Relaxed structures from a DFT study of these cases:
- the W-O pair (W on Cu's site and interstitial O) in Cu (Fm-3m); 108-site supercell
- W on Cu's site in Cu (Fm-3m); 108-site supercell
- interstitial O in Cu (Fm-3m); 108-site supercell

They can include metastable forms, forms that only their symmetry keeps from distorting, and reference structures, such as a clean host or a free molecule. Many lattices were held, and may come from another functional. Learned potentials proposed many of the starting structures, and made any amorphous part.

A supercell with W in place of Cu and interstitial O (107 Cu, 1 O and 1 W atoms), relaxed in r2SCAN:
109
Lattice="0 0 10.7158 10.7158 0 0 0 10.7158 0" pbc="T T T"
Cu 1.786 0 1.783
Cu 5.122 0 1.798
O 7.144 0 1.812
Cu 9.165 0 1.798
Cu 0.043 1.83 1.792
Cu 3.529 1.83 1.792
Cu 7.144 2.021 1.798
Cu 1.786 3.593 1.793
Cu 5.314 3.614 1.792
Cu 8.974 3.614 1.792
Cu 0.021 5.358 1.793
Cu 3.551 5.358 1.793
Cu 7.144 5.358 1.783
Cu 1.786 7.123 1.793
Cu 5.314 7.101 1.792
Cu 8.974 7.101 1.792
Cu 7.144 8.694 1.798
Cu 0.043 8.886 1.792
Cu 3.529 8.886 1.792
Cu 0.036 0 3.609
Cu 3.536 0 3.609
Cu 1.786 1.801 3.591
Cu 5.329 1.815 3.599
Cu 8.958 1.815 3.599
Cu 0.014 3.586 3.589
Cu 3.558 3.586 3.589
Cu 7.144 3.608 3.609
Cu 1.786 5.358 3.583
Cu 5.343 5.358 3.591
Cu 8.944 5.358 3.591
Cu 0.014 7.13 3.589
Cu 3.558 7.13 3.589
Cu 7.144 7.108 3.609
Cu 1.786 8.915 3.591
Cu 5.329 8.901 3.599
Cu 8.958 8.901 3.599
Cu 7.144 0 3.793
Cu 1.786 0 5.361
Cu 5.32 0 5.39
Cu 8.968 0 5.39
Cu 0.014 1.802 5.373
Cu 3.558 1.802 5.373
Cu 7.144 1.824 5.39
Cu 1.786 3.583 5.363
Cu 5.342 3.586 5.373
Cu 8.946 3.586 5.373
Cu 0.011 5.358 5.363
Cu 3.561 5.358 5.363
Cu 7.144 5.358 5.361
Cu 1.786 7.133 5.363
Cu 5.342 7.13 5.373
Cu 8.946 7.13 5.373
Cu 0.014 8.914 5.373
Cu 3.558 8.914 5.373
Cu 7.144 8.892 5.39
Cu 0.033 0 7.128
Cu 3.539 0 7.128
Cu 7.144 0 7.148
Cu 1.786 1.8 7.134
Cu 5.341 1.803 7.141
Cu 8.947 1.803 7.141
Cu 0.012 3.584 7.138
Cu 3.56 3.584 7.138
Cu 7.144 3.605 7.128
Cu 1.786 5.358 7.138
Cu 5.344 5.358 7.134
Cu 8.944 5.358 7.134
Cu 0.012 7.131 7.138
Cu 3.56 7.131 7.138
Cu 7.144 7.111 7.128
Cu 1.786 8.916 7.134
Cu 5.341 8.913 7.141
Cu 8.947 8.913 7.141
Cu 1.786 0 8.91
Cu 5.301 0 8.88
Cu 8.987 0 8.88
Cu 0.027 1.807 8.904
Cu 3.545 1.807 8.904
Cu 7.144 1.843 8.88
Cu 1.786 3.586 8.918
Cu 5.337 3.599 8.904
Cu 8.951 3.599 8.904
Cu 0.014 5.358 8.918
Cu 3.558 5.358 8.918
Cu 7.144 5.358 8.91
Cu 1.786 7.13 8.918
Cu 5.337 7.117 8.904
Cu 8.951 7.117 8.904
Cu 0.027 8.909 8.904
Cu 3.545 8.909 8.904
Cu 7.144 8.873 8.88
W 7.144 0 10.626
Cu 0.037 0 10.68
Cu 3.535 0 10.68
Cu 1.786 1.801 10.703
Cu 5.308 1.835 10.679
Cu 8.979 1.835 10.679
Cu 0.022 3.594 10.702
Cu 3.55 3.594 10.702
Cu 7.144 3.609 10.68
Cu 1.786 5.358 10.709
Cu 5.343 5.358 10.703
Cu 8.945 5.358 10.703
Cu 0.022 7.122 10.702
Cu 3.55 7.122 10.702
Cu 7.144 7.107 10.68
Cu 1.786 8.915 10.703
Cu 5.308 8.88 10.679
Cu 8.979 8.88 10.679

A supercell with W in place of Cu and interstitial O (107 Cu, 1 O and 1 W atoms), relaxed in r2SCAN:
109
Lattice="0 0 10.7158 10.7158 0 0 0 10.7158 0" pbc="T T T"
Cu 1.813 0.024 1.788
Cu 5.306 0.025 1.819
Cu 8.972 0.209 1.828
Cu 0.049 1.832 1.794
Cu 3.562 1.806 1.793
Cu 7.119 1.838 1.819
Cu 1.802 3.581 1.79
Cu 5.338 3.582 1.793
Cu 8.94 3.583 1.796
Cu 0.032 5.33 1.792
Cu 3.563 5.342 1.79
Cu 7.12 5.331 1.788
Cu 8.942 6.972 1.798
Cu 1.814 7.112 1.792
Cu 5.312 7.095 1.794
Cu 0.172 8.918 1.798
Cu 3.56 8.92 1.796
Cu 6.935 8.888 1.828
O 8.906 8.954 1.762
Cu 0.031 0.024 3.603
Cu 3.559 0.012 3.596
Cu 7.123 0.021 3.604
Cu 1.797 1.801 3.586
Cu 5.339 1.805 3.594
Cu 8.938 1.832 3.621
Cu 0.017 3.577 3.589
Cu 3.567 3.576 3.583
Cu 7.132 3.585 3.596
Cu 1.796 5.348 3.584
Cu 5.343 5.347 3.586
Cu 8.935 5.33 3.604
Cu 0.026 7.118 3.598
Cu 3.567 7.127 3.589
Cu 7.12 7.113 3.603
Cu 1.814 8.924 3.604
Cu 5.312 8.922 3.621
Cu 8.942 8.918 3.744
Cu 1.794 0.009 5.366
Cu 5.344 0.011 5.373
Cu 8.932 0.024 5.385
Cu 0.014 1.801 5.369
Cu 3.565 1.799 5.364
Cu 7.133 1.8 5.373
Cu 1.791 3.577 5.363
Cu 5.345 3.579 5.364
Cu 8.934 3.581 5.374
Cu 0.012 5.348 5.368
Cu 3.567 5.353 5.363
Cu 7.135 5.35 5.366
Cu 1.796 7.132 5.368
Cu 5.343 7.13 5.369
Cu 8.935 7.112 5.386
Cu 0.032 8.924 5.386
Cu 3.563 8.926 5.374
Cu 7.12 8.928 5.385
Cu 0.024 0.012 7.131
Cu 3.557 0.009 7.129
Cu 7.135 0.009 7.141
Cu 1.792 1.799 7.137
Cu 5.339 1.805 7.129
Cu 8.937 1.806 7.133
Cu 0.011 3.576 7.139
Cu 3.564 3.58 7.136
Cu 7.135 3.587 7.129
Cu 8.934 5.342 7.135
Cu 1.791 5.353 7.139
Cu 5.345 5.352 7.137
Cu 0.017 7.127 7.139
Cu 3.567 7.133 7.139
Cu 7.132 7.12 7.131
Cu 1.802 8.926 7.135
Cu 5.338 8.922 7.133
Cu 8.94 8.92 7.132
Cu 1.801 0.011 8.916
Cu 5.316 0.011 8.888
Cu 8.963 0.025 8.878
Cu 0.023 1.805 8.911
Cu 3.557 1.805 8.911
Cu 7.133 1.828 8.888
Cu 1.792 3.579 8.917
Cu 5.339 3.586 8.911
Cu 8.937 3.582 8.91
Cu 0.014 5.347 8.915
Cu 7.133 5.343 8.916
Cu 3.565 5.352 8.917
Cu 1.797 7.13 8.915
Cu 5.339 7.121 8.911
Cu 8.938 7.095 8.883
Cu 0.049 8.922 8.883
Cu 3.562 8.922 8.91
Cu 7.119 8.897 8.878
Cu 8.972 8.888 10.507
Cu 0.032 0.021 10.695
Cu 3.569 0.009 10.707
W 7.109 0.035 10.681
Cu 1.801 1.8 10.705
Cu 5.316 1.828 10.705
Cu 8.963 1.838 10.691
Cu 0.024 3.585 10.704
Cu 3.557 3.587 10.707
Cu 7.135 3.575 10.707
Cu 5.344 5.343 10.705
Cu 8.932 5.331 10.692
Cu 1.794 5.35 10.707
Cu 0.031 7.113 10.692
Cu 3.559 7.12 10.704
Cu 7.123 7.111 10.695
Cu 1.813 8.928 10.692
Cu 5.306 8.897 10.691

A supercell with W in place of Cu and interstitial O (107 Cu, 1 O and 1 W atoms), relaxed in r2SCAN:
109
Lattice="0 0 10.7158 10.7158 0 0 0 10.7158 0" pbc="T T T"
W 7.186 0 0.031
Cu 10.687 0 0.038
Cu 1.763 1.808 0.025
Cu 5.359 1.838 0.025
Cu 8.961 1.833 0.012
Cu 0.005 3.598 0.007
Cu 3.562 3.61 0.028
Cu 7.157 3.594 0.011
Cu 1.777 5.358 0.01
Cu 5.367 5.358 0.014
Cu 8.937 5.358 0.006
Cu 0.005 7.118 0.007
Cu 3.562 7.106 0.028
Cu 7.157 7.122 0.011
Cu 1.763 8.908 0.025
Cu 5.359 8.878 0.025
Cu 8.961 8.883 0.012
Cu 3.581 0 0.17
Cu 1.76 0 1.815
Cu 5.363 0 1.841
Cu 8.969 0 1.842
Cu 0.001 1.807 1.807
Cu 3.561 1.819 1.82
Cu 7.159 1.828 1.828
Cu 1.776 3.589 1.8
Cu 5.36 3.596 1.808
Cu 8.941 3.592 1.803
Cu -0.001 5.358 1.799
Cu 3.566 5.358 1.801
Cu 7.153 5.358 1.798
Cu 1.776 7.127 1.8
Cu 5.36 7.12 1.808
Cu 8.941 7.124 1.803
Cu 0.001 8.909 1.807
Cu 3.561 8.897 1.82
Cu 7.159 8.887 1.828
Cu 0.006 0 3.593
Cu 3.561 0 3.589
Cu 7.159 0 3.577
Cu 1.773 1.8 3.576
Cu 5.36 1.809 3.579
Cu 8.942 1.804 3.586
Cu 3.566 3.588 3.574
Cu 7.152 3.594 3.586
Cu 10.714 3.584 3.578
Cu 1.779 5.358 3.574
Cu 5.359 5.358 3.58
Cu 8.935 5.358 3.579
Cu 3.566 7.128 3.574
Cu 7.152 7.122 3.586
Cu 10.714 7.132 3.578
Cu 1.773 8.915 3.576
Cu 5.36 8.907 3.579
Cu 8.942 8.912 3.586
Cu 1.764 0 5.335
Cu 5.388 0 5.323
Cu 8.929 0 5.344
Cu 3.567 1.821 5.328
Cu 7.154 1.799 5.346
Cu 10.709 1.802 5.349
Cu 1.777 3.587 5.346
Cu 5.363 3.589 5.346
Cu 3.566 5.358 5.344
Cu 10.713 5.358 5.35
Cu 1.777 7.129 5.346
Cu 5.363 7.127 5.346
Cu 3.567 8.895 5.328
Cu 7.154 8.917 5.346
Cu 10.709 8.914 5.349
Cu 8.933 3.586 5.352
Cu 7.151 5.358 5.353
Cu 8.933 7.13 5.352
Cu 3.586 0 6.951
Cu 7.17 0 7.109
Cu 10.696 0 7.094
Cu 1.763 1.813 7.114
Cu 5.374 1.819 7.111
Cu 8.934 1.806 7.121
Cu 3.568 3.604 7.111
Cu 7.153 3.593 7.124
Cu 10.709 3.588 7.128
Cu 1.776 5.358 7.126
Cu 5.364 5.358 7.125
Cu 8.933 5.358 7.131
Cu 3.568 7.112 7.111
Cu 7.153 7.123 7.124
Cu 10.709 7.128 7.128
Cu 1.763 8.903 7.114
Cu 5.374 8.896 7.111
Cu 8.934 8.91 7.121
Cu 1.57 0 8.93
O 3.511 0 8.901
Cu 5.483 0 8.907
Cu 8.977 0 8.9
Cu 7.166 1.831 8.906
Cu 10.695 1.833 8.92
Cu 3.562 1.972 8.927
Cu 1.757 3.608 8.924
Cu 5.376 3.612 8.921
Cu 8.934 3.595 8.92
Cu 3.566 5.358 8.925
Cu 7.155 5.358 8.927
Cu 10.706 5.358 8.921
Cu 1.757 7.108 8.924
Cu 5.376 7.104 8.921
Cu 8.934 7.121 8.92
Cu 3.562 8.744 8.927
Cu 7.166 8.884 8.906
Cu 10.695 8.883 8.92

A supercell with W in place of Cu and interstitial O (107 Cu, 1 O and 1 W atoms), relaxed in r2SCAN:
109
Lattice="0 0 10.7158 10.7158 0 0 0 10.7158 0" pbc="T T T"
Cu 5.338 1.806 0.001
W 7.189 10.67 0.046
O 8.281 9.579 1.137
Cu 1.786 0.012 1.787
Cu 5.291 0.027 1.818
Cu 3.547 1.81 1.793
Cu 0.1 1.886 1.796
Cu 7.117 1.853 1.818
Cu 1.81 3.6 1.791
Cu 5.334 3.597 1.793
Cu 8.943 3.581 1.799
Cu 0.018 5.345 1.794
Cu 3.544 5.334 1.791
Cu 7.132 5.358 1.787
Cu 5.258 7.044 1.796
Cu 1.799 7.125 1.794
Cu 8.941 7.082 1.797
Cu 0.061 8.919 1.797
Cu 3.562 8.917 1.799
Cu 9.119 0.313 1.975
Cu 6.83 8.741 1.975
Cu 0.061 0.007 3.633
Cu 3.542 0.016 3.59
Cu 7.116 0.027 3.615
Cu 1.803 1.81 3.598
Cu 5.335 1.809 3.585
Cu 0.025 3.598 3.597
Cu 3.566 3.578 3.588
Cu 7.127 3.602 3.59
Cu 5.334 5.341 3.598
Cu 8.938 5.345 3.59
Cu 1.785 5.359 3.584
Cu 3.546 7.119 3.597
Cu 7.137 7.083 3.633
Cu 10.714 7.145 3.57
Cu 1.799 8.922 3.59
Cu 8.941 8.919 3.633
Cu 8.94 1.886 3.672
Cu 5.258 8.92 3.672
Cu 1.803 0.013 5.374
Cu 5.335 0.018 5.373
Cu 8.931 0.012 5.358
Cu 0.026 1.81 5.375
Cu 3.572 1.8 5.371
Cu 7.126 1.809 5.373
Cu 1.796 3.581 5.368
Cu 5.344 3.572 5.371
Cu 8.935 3.6 5.382
Cu 3.563 5.348 5.368
Cu 7.131 5.341 5.374
Cu 0.012 5.359 5.357
Cu 1.785 7.131 5.357
Cu 5.334 7.118 5.375
Cu 8.938 7.125 5.371
Cu 0.018 8.922 5.371
Cu 3.544 8.925 5.382
Cu 7.132 8.929 5.358
Cu 0.018 0.016 7.114
Cu 3.567 0.009 7.139
Cu 7.138 0.006 7.128
Cu 1.799 1.8 7.144
Cu 5.349 1.795 7.147
Cu 8.937 1.81 7.119
Cu 0.016 3.578 7.138
Cu 3.571 3.573 7.143
Cu 7.134 3.577 7.139
Cu 1.796 5.348 7.135
Cu 5.344 5.345 7.144
Cu 8.935 5.334 7.116
Cu 0.025 7.119 7.118
Cu 3.566 7.128 7.138
Cu 7.127 7.126 7.114
Cu 1.81 8.925 7.116
Cu 5.334 8.922 7.119
Cu 8.943 8.917 7.134
Cu 8.94 7.044 8.83
Cu 0.1 8.92 8.83
Cu 1.801 0.018 8.907
Cu 5.338 -0.001 8.91
Cu 8.962 0.027 8.863
Cu 0.013 1.809 8.907
Cu 3.575 1.795 8.921
Cu 7.145 1.806 8.91
Cu 1.799 3.572 8.916
Cu 5.349 3.569 8.921
Cu 8.937 3.597 8.906
Cu 0.026 5.341 8.906
Cu 3.572 5.345 8.916
Cu 7.126 5.343 8.907
Cu 1.803 7.118 8.906
Cu 5.335 7.131 8.907
Cu 3.547 8.922 8.906
Cu 7.117 8.897 8.863
Cu 9.119 8.741 10.402
Cu 0.043 0.027 10.688
Cu 3.556 0.006 10.71
Cu 1.801 1.809 10.698
Cu 8.962 1.853 10.689
Cu 0.018 3.602 10.699
Cu 3.567 3.577 10.706
Cu 7.138 3.587 10.71
Cu 1.803 5.341 10.703
Cu 5.335 5.343 10.698
Cu 8.931 5.358 10.704
Cu 0.061 7.083 10.709
Cu 3.542 7.126 10.699
Cu 7.116 7.101 10.688
Cu 1.786 8.929 10.704
Cu 5.291 8.897 10.689
